Relaxed crystal structures

K2MnBr5 (I4mm), relaxed in r2SCAN+rVV10:
{"group": "I4mm", "cell": {"a": 7.559, "c": 9.193}, "sites": [["K", "4b", 0, 0.5, 0], ["Mn", "2a", 0, 0, 0.2146], ["Br", "2a", 0, 0, 0.9483], ["Br", "8c", 0.227, 0.227, 0.2556]]}

K2MnBr5 (Cmcm), relaxed in r2SCAN+rVV10:
{"group": "Cmcm", "cell": {"a": 11.247, "b": 8.763, "c": 10.401}, "sites": [["K", "8g", 0.236, 0.2419, 0.25], ["Mn", "4a", 0, 0, 0], ["Br", "4c", 0, 0.9089, 0.25], ["Br", "8e", 0.2217, 0, 0], ["Br", "8f", 0, 0.2713, 0.0586]]}

K6Mn3Br14 (P3), relaxed in r2SCAN+rVV10:
{"group": "P3", "cell": {"a": 11.327, "c": 6.822}, "sites": [["K", "3d", 0.0454, 0.4795, 0], ["K", "3d", 0.2832, 0.196, 0.5055], ["Mn", "1a", 0, 0, 0.0824], ["Mn", "1b", "1/3", "2/3", 0.5837], ["Mn", "1c", "2/3", "1/3", 0.722], ["Br", "1a", 0, 0, 0.7206], ["Br", "1b", "1/3", "2/3", 0.2203], ["Br", "3d", 0.0712, 0.2317, 0.2142], ["Br", "3d", 0.1876, 0.7553, 0.716], ["Br", "3d", 0.4621, 0.2547, 0.9318], ["Br", "3d", 0.5352, 0.1291, 0.5162]]}

K3GdI6 (P21/c), relaxed in r2SCAN:
{"group": "P2_1/n", "cell": {"a": 8.198, "b": 9.031, "c": 12.139, "beta": 90.68}, "sites": [["Gd", "2a", 0, 0, 0], ["K", "2d", 0, 0, 0.5], ["K", "4e", 0.9578, 0.5993, 0.2501], ["I", "4e", 0.1398, 0.9531, 0.233], ["I", "4e", 0.6927, 0.8299, 0.0638], ["I", "4e", 0.8433, 0.2935, 0.0712]]}

K2TlGdI6 (C2), relaxed in r2SCAN+rVV10:
{"group": "C2", "cell": {"a": 8.471, "b": 14.512, "c": 8.024, "beta": 111.75}, "sites": [["K", "2a", 0, 0, 0], ["K", "2a", 0, 0.3334, 0], ["Tl", "2b", 0, 0.8435, 0.5], ["Gd", "2a", 0, 0.665, 0], ["I", "4c", 0.2112, 0.6651, 0.7604], ["I", "4c", 0.2363, 0.813, 0.2398], ["I", "4c", 0.2326, 0.5185, 0.2441]]}

K2TlGdI6 (R3), relaxed in r2SCAN+rVV10:
{"group": "R3", "cell": {"a": 8.615, "c": 21.346}, "sites": [["Tl", "3a", 0, 0, 0], ["K", "3a", 0, 0, 0.282], ["K", "3a", 0, 0, 0.4874], ["Gd", "3a", 0, 0, 0.792], ["I", "9b", 0.9839, 0.3815, 0.0474], ["I", "9b", 0.0128, 0.726, 0.8806]]}

KGdThTe6 (Amm2), relaxed in r2SCAN+rVV10:
{"group": "Amm2", "cell": {"a": 6.2, "b": 4.425, "c": 23.495}, "sites": [["K", "2a", 0, 0, 0], ["Gd", "2a", 0, 0, 0.1841], ["Th", "2b", 0.5, 0, 0.8191], ["Te", "2a", 0, 0, 0.7799], ["Te", "2b", 0.5, 0, 0.2256], ["Te", "4c", 0.2247, 0, 0.6048], ["Te", "4c", 0.2757, 0, 0.4014]]}

K2TlGdI6 (P21/c), relaxed in r2SCAN+rVV10:
{"group": "P2_1/n", "cell": {"a": 7.95, "b": 9.009, "c": 11.859, "beta": 92.41}, "sites": [["Gd", "2a", 0, 0, 0], ["Tl", "2d", 0, 0, 0.5], ["K", "4e", 0.9479, 0.6101, 0.2515], ["I", "4e", 0.1518, 0.9505, 0.2374], ["I", "4e", 0.6808, 0.836, 0.0623], ["I", "4e", 0.8545, 0.2983, 0.0715]]}
